Relaxed structures from a DFT study of a Ga vacancy near the interface of Al2O3 on GaN(0001)

They can include metastable forms and reference structures, such as a clean host or a free molecule. Learned potentials proposed many of the starting structures, and made any amorphous part.

A periodic cell (Al52Ga74H4N75O79, charge +3), relaxed in HSE06:
284
Lattice="11.4785 0 0 -0.4415 11.47 0 -0.3313 -0.3754 23.6772" pbc="T T T"
N 5.578 3.232 0.001
N 0.794 10.088 0.048
N 8.748 2.44 0.108
N 2.544 4.002 0.088
N 10.97 4.774 0.105
N 0.339 1.681 0.206
N 4.735 6.266 0.188
N 6.96 8.563 0.166
N 3.907 9.354 0.216
N 6.536 0.161 0.266
N 1.689 7.063 0.285
N 10.048 7.845 0.314
N 9.152 10.869 0.302
N 7.861 5.492 0.597
Ga 5.147 1.468 0.673
Ga 2.163 2.193 0.699
Ga 7.334 3.651 0.652
Ga 2.543 10.626 0.738
Ga 10.483 3.002 0.76
Ga 4.319 4.475 0.772
Ga 1.244 5.233 0.792
Ga 9.686 6.025 0.803
Ga 6.487 6.813 0.782
Ga 0.354 8.369 0.839
Ga 10.964 11.33 0.801
Ga 8.304 0.71 0.856
Ga 3.481 7.57 0.856
Ga 8.669 9.075 0.917
Ga 5.664 9.822 0.861
N 5.181 1.42 2.682
N 2.119 2.212 2.685
N 10.509 2.964 2.726
N 7.389 3.62 2.725
Ga 7.859 5.455 2.683
N 2.537 10.619 2.712
N 8.293 0.661 2.792
N 4.34 4.52 2.777
N 1.248 5.258 2.75
N 9.683 6.01 2.814
N 6.515 6.795 2.777
N 3.467 7.545 2.82
N 0.362 8.327 2.786
N 5.664 9.818 2.824
N 10.942 11.364 2.755
N 8.689 9.05 2.871
Ga 3.424 0.93 3.335
Ga 5.631 3.188 3.328
Ga 6.509 0.166 3.372
Ga 0.362 1.688 3.355
Ga 8.752 2.442 3.364
Ga 2.573 3.983 3.362
Ga 10.978 4.724 3.382
Ga 4.823 6.295 3.441
Ga 1.685 7.039 3.398
Ga 10.072 7.8 3.39
Ga 3.858 9.366 3.385
Ga 0.796 10.115 3.397
Ga 9.173 10.853 3.403
Ga 6.931 8.495 3.491
N 6.513 0.145 5.333
N 3.406 0.955 5.3
N 0.352 1.69 5.322
N 8.774 2.437 5.331
N 5.64 3.222 5.298
N 2.624 4.034 5.331
N 10.986 4.721 5.348
N 10.07 7.811 5.347
N 3.818 9.405 5.334
N 0.766 10.123 5.343
N 1.704 7.05 5.357
N 9.14 10.797 5.361
N 5.024 6.492 5.508
N 6.783 8.315 5.526
Ga 11.365 -0.094 6.004
Ga 8.286 0.603 5.985
Ga 5.147 1.4 5.963
Ga 2.115 2.229 5.982
Ga 10.536 2.941 6.012
Ga 7.339 3.394 6.036
Ga 4.403 4.556 5.972
Ga 1.307 5.267 6.013
N 6.406 6.928 6.032
Ga 3.448 7.648 6.003
Ga 0.395 8.364 6.005
Ga 8.702 9.004 6.024
Ga 5.558 9.852 6.005
Ga 2.506 10.668 5.991
Ga 9.969 6.107 6.072
N 6.438 6.905 7.562
N -0.101 -0.081 7.95
N 8.275 0.69 7.919
N 5.158 1.479 7.893
N 2.082 2.228 7.932
N 10.513 2.965 7.947
N 7.399 3.765 7.865
N 4.301 4.546 7.878
N 9.592 6.039 7.897
N 3.376 7.626 7.923
N 0.32 8.332 7.942
N 8.734 9.099 7.936
N 5.582 9.932 7.923
N 2.499 10.664 7.929
N 1.198 5.284 7.964
Ga 7.786 5.586 8.431
Ga 4.716 6.351 8.437
Ga 5.594 3.255 8.524
Ga 6.928 8.675 8.471
Ga 6.491 0.238 8.579
Ga 3.398 0.957 8.602
Ga 0.346 1.675 8.648
Ga 8.752 2.46 8.563
Ga 2.552 3.997 8.56
Ga 10.902 4.741 8.615
Ga 1.645 7.081 8.605
Ga 10.05 7.831 8.619
Ga 3.819 9.41 8.575
Ga 0.767 10.108 8.637
Ga 9.178 10.9 8.6
N 4.791 6.353 10.348
N 5.624 3.277 10.416
N 7.786 5.58 10.398
N 6.966 8.677 10.391
N 6.479 0.27 10.508
N 3.385 0.949 10.539
N 8.73 2.487 10.467
N 2.593 4.001 10.5
N 10.059 7.774 10.536
N 3.832 9.404 10.491
N 9.198 10.907 10.532
N 0.336 1.653 10.625
N 10.862 4.765 10.552
N 1.687 7.05 10.563
N 0.785 10.037 10.585
Ga 7.383 3.761 11.022
Ga 1.216 5.239 11.017
Ga 4.373 4.589 11.054
Ga 6.502 6.897 11.051
Ga 3.486 7.608 11.077
Ga 8.751 9.127 11.091
Ga 5.616 9.939 11.059
Ga 8.266 0.702 11.18
Ga 5.137 1.54 11.169
Ga 2.115 2.236 11.216
Ga 10.468 2.944 11.158
Ga 9.509 6.041 11.246
Ga 2.52 10.638 11.228
Ga 0.331 8.257 11.275
Ga -0.524 11.288 11.319
H 8.322 0.698 12.716
O 7.315 3.41 12.834
O 1.102 5.045 12.831
O 6.606 7.41 12.799
O 4.792 1.956 12.921
O 4.773 4.798 12.883
O 3.906 7.506 12.859
O 9.078 8.978 12.905
O 5.341 9.997 12.868
O 1.82 2.472 13.042
O 10.385 3.013 13.066
O 9.025 6.14 13.089
O -0.243 10.725 13.099
O 2.559 10.844 13.098
O 0.228 7.864 13.157
Al 5.597 3.319 13.717
Al 8.156 7.684 13.655
Al 0.494 3.61 13.791
Al 5.313 8.385 13.799
Al 8.701 2.896 13.868
Al 4.039 6.078 13.902
Al 0.848 6.394 13.939
Al 4.169 10.881 13.938
Al 10.576 9.218 14.073
Al 1.135 11.146 14.327
Al 2.821 2.403 14.523
O 8.66 1.328 14.746
O 2.445 6.212 14.744
O -0.285 5.232 14.798
O 6.978 8.622 14.834
Al 9.346 5.736 14.882
O 5.526 0.471 14.995
O 4.106 3.6 14.957
O 5.103 6.866 15.035
O 4.264 9.413 14.965
O 8.974 4.025 15.143
O 9.646 7.623 15.069
O 0.424 0.789 15.195
O 3.035 0.754 15.219
O 6.668 2.965 15.169
O 0.712 9.624 15.231
O 9.45 10.251 15.213
Al 10.15 0.508 15.377
O 1.344 3.16 15.358
Al 7.022 1.164 15.571
O 7.543 5.948 15.637
Al 7.967 9.642 15.927
Al 6.515 7.324 16.108
Al 7.465 4.217 16.23
Al 4.502 0.84 16.485
Al 2.437 6.505 16.494
O 7.25 11.088 16.541
Al 0.624 1.989 16.646
Al -0.121 5.064 16.595
Al 4.301 3.959 16.678
Al 4.086 9.161 16.656
O 10.333 1.458 16.847
O 0.754 6.522 16.848
O 2.603 8.223 16.846
O 9.76 5.82 16.917
Al 0.984 9.081 16.882
Al 9.628 7.609 16.991
O 7.981 8.272 17.063
O 6.15 1.44 17.184
O 3.808 2.368 17.264
O 5.894 4.511 17.269
O 5.34 8.051 17.345
O 3.216 5.211 17.406
O 10.772 8.894 17.428
O 0.022 3.582 17.518
O 3.983 10.755 17.458
O 8.503 3.813 17.726
Al 9.522 2.438 18.028
Al 7.128 0.348 18.059
O 1.517 1.425 18.156
O 1.548 9.847 18.479
Al 9.096 5.356 18.601
O 8.475 1.163 18.758
Al 3.243 2.303 18.933
Al 5.842 4.63 19.047
O 9.693 7.182 18.974
Al 5.076 7.68 19.058
Al 10.288 9.328 19.094
Al 1.534 -0.027 19.215
O 5.908 10.772 19.248
O -0.632 11.04 19.303
Al 0.3 3.46 19.379
O 2.131 3.681 19.379
Al 2.923 5.32 19.373
O 4.655 6.005 19.403
O 3.745 8.803 19.438
O 8.695 10.107 19.391
Al 4.088 10.643 19.356
O 10.524 2.21 19.507
O 10.673 4.939 19.491
O 7.491 5.224 19.544
O 1.656 6.635 19.462
O 3.393 0.599 19.608
Al 9.849 0.498 19.685
O 4.809 3.3 19.661
Al 1.934 8.44 19.655
Al -0.215 6.665 19.814
Al 7.116 9.674 19.874
O 6.5 8.076 19.962
O 0.094 8.503 20.084
O 1.578 -0.29 21.144
O 0.532 3.615 21.322
O 3.076 5.125 21.31
Al 7.602 5.14 21.318
O 3.973 10.612 21.338
O 9.309 0.624 21.425
O 6.723 2.104 21.352
Al 5.23 2.956 21.513
O 2.028 8.636 21.483
O 3.422 2.283 21.561
O 8.9 3.909 21.606
O 5.873 4.792 21.621
O 10.767 6.326 21.566
Al 3.168 0.452 21.664
O 7.248 9.729 21.65
O 7.993 6.833 21.791
O 4.827 7.635 21.771
O 10.022 9.244 21.776
Al 0.47 9.583 21.763
Al 8.333 2.126 21.895
Al 2.243 3.637 21.851
Al 10.6 4.529 21.877
Al 6.619 8.053 21.894
Al 4.494 5.891 21.996
Al 3.654 8.996 22.018
Al 8.764 10.464 22.147
Al 9.614 7.517 22.158
H 6.233 -0.268 22.923
H -0.009 1.28 22.863
H 1.377 6.73 22.944
N 3.089 0.508 23.659

A periodic cell (Al52Ga74H4N75O79, charge +2, net moment 1 μB), relaxed in HSE06:
284
Lattice="11.4785 0 0 -0.4415 11.47 0 -0.3313 -0.3754 23.6772" pbc="T T T"
N 0.777 10.082 0.044
N 8.722 2.432 0.108
N 2.505 3.987 0.065
N 10.936 4.769 0.113
N 0.308 1.673 0.202
N 4.706 6.252 0.174
N 6.939 8.551 0.169
N 3.896 9.353 0.206
N 6.518 0.142 0.274
N 1.648 7.05 0.254
N 10.02 7.839 0.314
N 9.132 10.861 0.307
N 7.824 5.49 0.594
Ga 5.13 1.453 0.675
Ga 2.136 2.179 0.694
Ga 7.305 3.648 0.658
Ga 4.285 4.447 0.747
Ga 2.529 10.614 0.744
Ga 10.454 2.995 0.773
Ga 1.216 5.224 0.794
Ga 9.647 6.022 0.819
Ga 6.444 6.809 0.81
Ga 3.439 7.563 0.827
Ga 0.329 8.36 0.839
Ga 10.946 11.322 0.806
Ga 8.282 0.703 0.866
Ga 8.644 9.066 0.932
Ga 5.648 9.802 0.886
N 5.165 1.391 2.677
N 2.087 2.179 2.67
N 10.476 2.962 2.733
N 7.353 3.612 2.716
N 4.285 4.451 2.701
N 1.206 5.245 2.744
Ga 7.804 5.456 2.702
N 2.526 10.601 2.713
N 8.272 0.657 2.8
N 9.635 6.016 2.822
N 6.447 6.779 2.8
N 3.401 7.551 2.752
N 0.328 8.327 2.775
N 5.661 9.786 2.849
N 10.926 11.355 2.752
N 8.665 9.049 2.88
Ga 3.404 0.912 3.336
Ga 5.589 3.172 3.323
Ga 6.491 0.14 3.389
Ga 0.335 1.681 3.357
Ga 8.717 2.443 3.375
Ga 2.529 3.955 3.355
Ga 10.934 4.731 3.397
Ga 4.699 6.237 3.436
Ga 1.651 7.033 3.394
Ga 10.051 7.806 3.407
Ga 3.846 9.327 3.386
Ga 0.783 10.105 3.4
Ga 9.159 10.855 3.408
Ga 6.928 8.453 3.543
N 6.514 0.114 5.349
N 3.396 0.923 5.301
N 0.313 1.694 5.32
N 8.731 2.462 5.34
N 5.595 3.184 5.288
N 2.492 3.941 5.313
N 4.59 6.234 5.293
N 1.601 7.05 5.342
N 3.847 9.346 5.338
N 0.773 10.128 5.348
N 10.898 4.751 5.358
N 10.069 7.856 5.359
N 9.171 10.868 5.362
N 6.975 8.385 5.633
Ga 4.278 4.521 5.906
Ga 3.419 7.534 5.923
Ga 11.386 -0.072 6.008
Ga 8.277 0.629 5.991
Ga 5.14 1.381 5.957
Ga 2.08 2.188 5.98
Ga 10.505 2.961 6.008
Ga 7.283 3.428 6.032
Ga 1.255 5.26 5.984
Ga 0.381 8.367 6.008
Ga 5.581 9.811 6.038
Ga 2.534 10.623 5.984
Ga 9.868 6.154 6.081
Ga 8.794 9.114 6.058
N 7.06 7.1 6.266
N 6.674 7.012 7.634
N 8.297 0.712 7.931
N 5.18 1.486 7.894
N 2.106 2.23 7.937
N 10.53 2.982 7.95
N 7.417 3.804 7.865
N 4.328 4.546 7.85
N 9.645 6.066 7.938
N 3.425 7.622 7.881
N 2.535 10.661 7.928
N -0.059 -0.058 7.959
N 1.226 5.287 7.951
N 0.363 8.346 7.954
N 8.814 9.159 7.976
N 5.623 9.942 7.954
Ga 4.791 6.361 8.337
Ga 5.61 3.273 8.507
Ga 2.585 4.01 8.539
Ga 7.86 5.603 8.493
Ga 7.015 8.752 8.54
Ga 6.51 0.258 8.585
Ga 3.422 0.959 8.594
Ga 0.372 1.699 8.648
Ga 8.764 2.489 8.557
Ga 10.941 4.76 8.608
Ga 1.695 7.082 8.579
Ga 10.101 7.854 8.642
Ga 3.853 9.396 8.558
Ga 0.803 10.12 8.636
Ga 9.226 10.948 8.624
N 4.852 6.372 10.289
N 5.654 3.289 10.409
N 7.83 5.587 10.443
N 7.016 8.714 10.444
N 6.505 0.29 10.519
N 3.412 0.957 10.538
N 8.755 2.508 10.467
N 2.627 4.016 10.491
N 3.866 9.412 10.485
N 0.365 1.673 10.628
N 10.896 4.778 10.556
N 1.726 7.058 10.553
N 10.096 7.793 10.562
N 0.816 10.052 10.59
N 9.234 10.939 10.558
Ga 7.406 3.772 11.03
Ga 4.411 4.616 11.017
Ga 1.251 5.25 11.009
Ga 6.539 6.916 11.048
Ga 3.534 7.608 11.042
Ga 8.799 9.156 11.115
Ga 5.642 9.96 11.065
Ga 8.292 0.729 11.184
Ga 5.158 1.559 11.165
Ga 2.147 2.255 11.207
Ga 10.494 2.961 11.151
Ga 2.553 10.645 11.223
Ga -0.043 -0.159 11.324
Ga 9.552 6.054 11.262
Ga 0.376 8.268 11.275
H 8.341 0.74 12.721
O 7.327 3.411 12.842
O 1.116 5.051 12.828
O 6.627 7.405 12.808
O 3.935 7.502 12.836
O 4.804 1.964 12.922
O 4.79 4.805 12.865
O 9.101 8.991 12.93
O 5.362 10.001 12.874
O 1.838 2.481 13.036
O 10.401 3.017 13.068
O 9.051 6.149 13.105
O -0.222 10.735 13.106
O 2.578 10.848 13.101
O 0.252 7.874 13.164
Al 5.608 3.33 13.709
Al 8.176 7.69 13.66
Al 0.511 3.615 13.784
Al 5.33 8.381 13.791
Al 8.72 2.895 13.862
Al 4.053 6.079 13.887
Al 0.86 6.397 13.936
Al 4.186 10.874 13.935
Al 10.598 9.229 14.079
Al 1.151 11.157 14.33
Al 2.836 2.412 14.516
O 2.46 6.22 14.735
O 8.664 1.335 14.757
O -0.273 5.233 14.798
O 6.988 8.624 14.837
Al 9.357 5.737 14.889
O 5.525 0.472 14.998
O 4.112 3.617 14.952
O 5.112 6.865 15.029
O 4.275 9.407 14.962
O 8.974 4.027 15.141
O 9.655 7.626 15.082
O 0.429 0.797 15.195
O 3.035 0.766 15.222
O 6.66 2.967 15.176
O 0.721 9.634 15.238
O 9.461 10.258 15.225
Al 10.158 0.515 15.379
O 1.357 3.165 15.353
Al 7.021 1.169 15.572
O 7.549 5.95 15.65
Al 7.975 9.645 15.928
Al 6.519 7.327 16.108
Al 7.464 4.217 16.229
Al 4.499 0.842 16.485
Al 2.447 6.51 16.483
O 7.246 11.087 16.539
Al 0.632 1.996 16.642
Al -0.11 5.071 16.595
Al 4.302 3.962 16.677
Al 4.092 9.162 16.653
O 10.338 1.465 16.846
O 0.762 6.536 16.83
O 2.61 8.225 16.842
O 9.768 5.82 16.917
Al 0.985 9.073 16.884
Al 9.628 7.61 16.994
O 7.982 8.277 17.066
O 6.148 1.438 17.188
O 3.806 2.372 17.263
O 5.893 4.509 17.276
O 5.342 8.049 17.344
O 3.211 5.212 17.401
O 10.772 8.892 17.431
O 0.033 3.587 17.512
O 3.982 10.754 17.454
O 8.503 3.811 17.722
Al 9.518 2.434 18.025
Al 7.125 0.342 18.058
O 1.515 1.419 18.15
O 1.543 9.841 18.479
Al 9.09 5.355 18.597
O 8.473 1.158 18.752
Al 3.245 2.304 18.938
O 9.683 7.186 18.971
Al 5.834 4.625 19.057
Al 5.07 7.676 19.058
Al 10.28 9.325 19.097
Al 1.529 -0.03 19.211
O 5.903 10.766 19.246
O -0.64 11.038 19.298
Al 0.29 3.467 19.377
O 2.121 3.678 19.374
Al 2.914 5.317 19.372
O 4.646 6.002 19.396
O 3.738 8.799 19.429
O 8.685 10.105 19.387
Al 4.082 10.639 19.356
O 10.52 2.209 19.502
O 10.668 4.945 19.469
O 7.487 5.22 19.544
O 1.645 6.633 19.457
O 3.387 0.593 19.598
Al 9.842 0.495 19.687
O 4.797 3.293 19.658
Al 1.927 8.438 19.656
Al -0.228 6.663 19.817
Al 7.11 9.667 19.876
O 6.493 8.07 19.96
O 0.086 8.499 20.085
O 1.568 -0.296 21.136
O 6.716 2.098 21.326
O 0.51 3.625 21.31
O 3.063 5.12 21.299
Al 7.59 5.135 21.322
O 3.964 10.61 21.329
O 9.298 0.618 21.424
O 3.399 2.276 21.543
Al 5.221 2.942 21.525
O 2.022 8.637 21.478
O 8.887 3.902 21.602
O 5.859 4.786 21.603
O 10.744 6.319 21.561
Al 3.154 0.446 21.668
O 7.236 9.722 21.651
Al 2.222 3.632 21.841
O 7.977 6.829 21.786
O 4.814 7.629 21.759
O 10.006 9.239 21.77
Al 0.461 9.579 21.767
Al 8.316 2.119 21.899
Al 10.579 4.524 21.897
Al 6.604 8.046 21.905
Al 4.48 5.884 21.994
Al 3.648 8.996 22.019
Al 9.594 7.513 22.163
Al 8.749 10.459 22.156
H 6.219 -0.299 22.934
H -0.049 1.275 22.86
H 1.316 6.706 22.914
N 5.229 2.836 23.643
N 3.07 0.497 23.652

A periodic cell (Al52Ga74H4N75O79, charge +2, net moment 1 μB), relaxed in HSE06:
284
Lattice="11.4785 0 0 -0.4415 11.47 0 -0.3313 -0.3754 23.6772" pbc="T T T"
N 5.566 3.233 0.023
N 0.771 10.085 0.048
N 8.7 2.456 0.145
N 2.49 3.998 0.075
N 10.907 4.787 0.137
N 7.818 5.5 0.089
N 0.299 1.681 0.201
N 4.707 6.253 0.18
N 6.931 8.534 0.193
N 3.887 9.355 0.213
N 6.511 0.149 0.28
N 1.65 7.058 0.262
N 10.006 7.827 0.329
N 9.119 10.877 0.311
Ga 5.134 1.473 0.678
Ga 2.128 2.184 0.684
Ga 7.321 3.744 0.691
Ga 4.27 4.457 0.744
Ga 2.522 10.622 0.738
Ga 10.443 3.006 0.773
Ga 1.186 5.234 0.784
Ga 9.532 6 0.821
Ga 6.494 6.734 0.781
Ga 3.447 7.56 0.816
Ga 0.313 8.357 0.828
Ga 10.937 11.329 0.798
Ga 8.271 0.727 0.87
Ga 8.645 9.076 0.913
Ga 5.647 9.804 0.862
N 5.174 1.427 2.688
N 2.079 2.18 2.666
N 10.469 2.971 2.733
N 7.37 3.771 2.748
N 4.253 4.47 2.726
N 1.176 5.256 2.736
N 2.529 10.611 2.715
N 10.922 11.362 2.749
N 8.263 0.702 2.807
N 9.544 6.025 2.811
N 6.412 6.758 2.79
N 3.393 7.547 2.769
N 0.324 8.335 2.768
N 5.651 9.81 2.835
N 8.664 9.071 2.869
Ga 3.411 0.929 3.333
Ga 5.607 3.21 3.321
Ga 2.486 3.954 3.337
Ga 6.493 0.167 3.38
Ga 0.322 1.69 3.352
Ga 8.698 2.502 3.382
Ga 10.896 4.746 3.38
Ga 7.763 5.558 3.377
Ga 4.65 6.231 3.425
Ga 1.621 7.032 3.373
Ga 10.047 7.813 3.394
Ga 6.923 8.477 3.441
Ga 3.844 9.34 3.362
Ga 0.78 10.113 3.393
Ga 9.15 10.884 3.4
N 6.522 0.119 5.336
N 3.428 0.925 5.297
N 0.321 1.699 5.315
N 8.687 2.548 5.346
N 5.616 3.274 5.287
N 2.491 3.969 5.296
N 10.887 4.762 5.339
N 1.644 7.023 5.322
N 10.111 7.836 5.346
N 3.884 9.283 5.316
N 0.796 10.117 5.341
N 9.16 10.886 5.355
N 7.702 5.867 5.516
N 7.034 8.233 5.527
Ga 4.256 4.578 5.829
Ga 5.179 1.447 5.941
Ga 3.442 7.466 5.871
Ga -0.08 -0.075 5.996
Ga 8.275 0.707 5.972
Ga 2.094 2.188 5.968
Ga 10.49 2.972 5.987
Ga 7.334 3.798 5.99
Ga 1.197 5.25 5.973
Ga 9.68 6.097 6.009
Ga 0.394 8.342 5.994
Ga 8.848 9.103 6.016
Ga 5.601 9.812 5.997
Ga 2.558 10.615 5.968
N 6.979 6.939 6.123
N 6.718 6.871 7.521
N 4.347 4.54 7.781
N 3.477 7.568 7.822
N -0.038 -0.08 7.945
N 8.318 0.686 7.913
N 5.2 1.464 7.876
N 2.125 2.211 7.922
N 10.541 2.964 7.938
N 7.436 3.767 7.899
N 1.244 5.266 7.935
N 9.675 6.049 7.926
N 0.401 8.326 7.938
N 8.839 9.118 7.934
N 5.664 9.884 7.902
N 2.569 10.632 7.907
Ga 4.8 6.304 8.37
Ga 8.767 2.464 8.543
Ga 5.647 3.25 8.476
Ga 2.598 3.992 8.517
Ga 7.933 5.522 8.518
Ga 7.053 8.686 8.474
Ga 3.884 9.363 8.521
Ga 6.536 0.227 8.551
Ga 3.445 0.94 8.578
Ga 0.381 1.685 8.636
Ga 10.952 4.746 8.593
Ga 1.717 7.053 8.558
Ga 10.135 7.81 8.617
Ga 0.827 10.1 8.621
Ga 9.239 10.921 8.595
N 4.871 6.344 10.289
N 5.663 3.271 10.386
N 7.033 8.668 10.384
N 3.885 9.382 10.447
N 6.518 0.256 10.483
N 3.427 0.938 10.523
N 8.768 2.475 10.465
N 2.643 4 10.472
N 10.911 4.756 10.548
N 7.851 5.562 10.456
N 1.749 7.037 10.53
N 10.119 7.769 10.544
N 9.251 10.907 10.528
N 0.38 1.655 10.621
N 0.838 10.033 10.575
Ga 7.418 3.738 11.027
Ga 4.423 4.581 11.025
Ga 1.263 5.23 11.005
Ga 6.564 6.888 11.046
Ga 3.547 7.588 11.037
Ga 5.662 9.927 11.034
Ga 5.179 1.536 11.146
Ga 8.819 9.125 11.089
Ga 8.306 0.692 11.169
Ga 2.161 2.235 11.205
Ga 10.503 2.941 11.15
Ga 2.573 10.626 11.209
Ga 9.575 6.036 11.271
Ga 0.393 8.25 11.264
Ga -0.47 11.29 11.307
H 8.327 0.659 12.706
O 7.338 3.406 12.844
O 1.11 5.054 12.826
O 6.642 7.411 12.791
O 3.944 7.485 12.825
O 5.364 9.984 12.843
O 4.841 1.956 12.9
O 4.793 4.793 12.863
O 9.112 8.98 12.908
O 1.857 2.493 13.034
O 10.404 3.019 13.069
O 9.059 6.14 13.11
O -0.209 10.731 13.092
O 2.591 10.84 13.086
O 0.26 7.868 13.153
Al 5.618 3.321 13.717
Al 8.188 7.688 13.661
Al 0.511 3.618 13.789
Al 5.339 8.373 13.784
Al 8.726 2.912 13.879
Al 4.055 6.067 13.89
Al 0.855 6.394 13.946
Al 4.202 10.873 13.917
Al 10.603 9.232 14.072
Al 1.155 11.157 14.33
Al 2.83 2.425 14.538
O 8.66 1.336 14.736
O 2.462 6.216 14.734
O -0.276 5.236 14.814
O 6.993 8.624 14.828
Al 9.35 5.739 14.908
O 4.288 9.409 14.948
O 5.531 0.474 14.986
O 4.125 3.621 14.967
O 5.12 6.864 15.016
O 9.646 7.626 15.086
O 0.426 0.793 15.195
O 3.036 0.767 15.21
O 6.665 2.983 15.192
O 8.98 4.027 15.172
O 0.714 9.629 15.232
O 9.458 10.263 15.206
Al 10.152 0.522 15.375
O 1.352 3.162 15.352
Al 7.025 1.175 15.568
O 7.544 5.95 15.653
Al 7.977 9.648 15.922
Al 6.518 7.331 16.11
Al 7.463 4.228 16.272
Al 4.5 0.844 16.478
Al 2.443 6.511 16.483
O 7.256 11.095 16.535
Al 0.623 2.005 16.645
Al -0.135 5.096 16.625
Al 4.087 9.167 16.642
Al 4.333 3.971 16.707
O 10.323 1.495 16.83
O 0.752 6.565 16.816
O 2.609 8.23 16.828
Al 0.97 9.056 16.882
O 9.747 5.828 16.959
Al 9.612 7.609 17.017
O 7.97 8.285 17.066
O 6.147 1.438 17.178
O 3.806 2.374 17.257
O 5.911 4.524 17.346
O 5.33 8.048 17.337
O 3.208 5.216 17.403
O 10.754 8.9 17.436
O 3.975 10.758 17.445
O 0.04 3.603 17.521
O 8.492 3.829 17.767
Al 9.515 2.449 18.036
Al 7.128 0.351 18.055
O 1.514 1.414 18.137
O 1.532 9.839 18.474
Al 9.046 5.361 18.698
O 8.475 1.164 18.753
Al 3.247 2.309 18.933
O 9.677 7.213 19.001
Al 5.056 7.68 19.054
Al 10.26 9.318 19.11
Al 1.517 -0.03 19.203
Al 5.867 4.635 19.168
O 5.891 10.789 19.244
O -0.651 11.036 19.302
Al 0.284 3.479 19.389
O 2.117 3.678 19.383
Al 2.904 5.325 19.373
O 4.628 6.013 19.417
O 1.632 6.645 19.449
O 3.727 8.809 19.43
O 8.672 10.116 19.413
Al 4.073 10.647 19.351
O 10.531 2.208 19.498
O 10.67 4.958 19.489
O 3.378 0.599 19.603
Al 9.839 0.505 19.699
O 4.783 3.276 19.661
O 7.505 5.197 19.708
Al 1.919 8.446 19.659
Al -0.234 6.673 19.84
Al 7.088 9.692 19.892
O 6.464 8.102 19.959
O 0.081 8.513 20.102
O 1.562 -0.29 21.139
O 0.501 3.622 21.326
O 3.016 5.144 21.307
O 3.958 10.616 21.334
O 9.292 0.632 21.438
O 6.694 2.083 21.375
Al 5.204 2.942 21.526
O 2.017 8.641 21.484
O 3.394 2.283 21.571
O 8.917 3.855 21.613
O 5.774 4.764 21.562
Al 7.564 5.124 21.638
O 10.747 6.325 21.584
Al 3.148 0.451 21.665
O 7.206 9.75 21.669
Al 2.21 3.64 21.844
O 7.984 6.909 21.756
O 4.805 7.636 21.775
O 10.001 9.256 21.788
Al 0.451 9.586 21.765
Al 8.306 2.13 21.924
Al 10.568 4.521 21.911
Al 6.598 8.061 21.903
Al 4.449 5.891 21.986
Al 3.641 9.002 22.018
Al 9.59 7.524 22.17
Al 8.735 10.47 22.156
H 6.217 -0.276 22.937
H -0.062 1.286 22.859
H 1.321 6.714 22.921
N 3.07 0.504 23.659
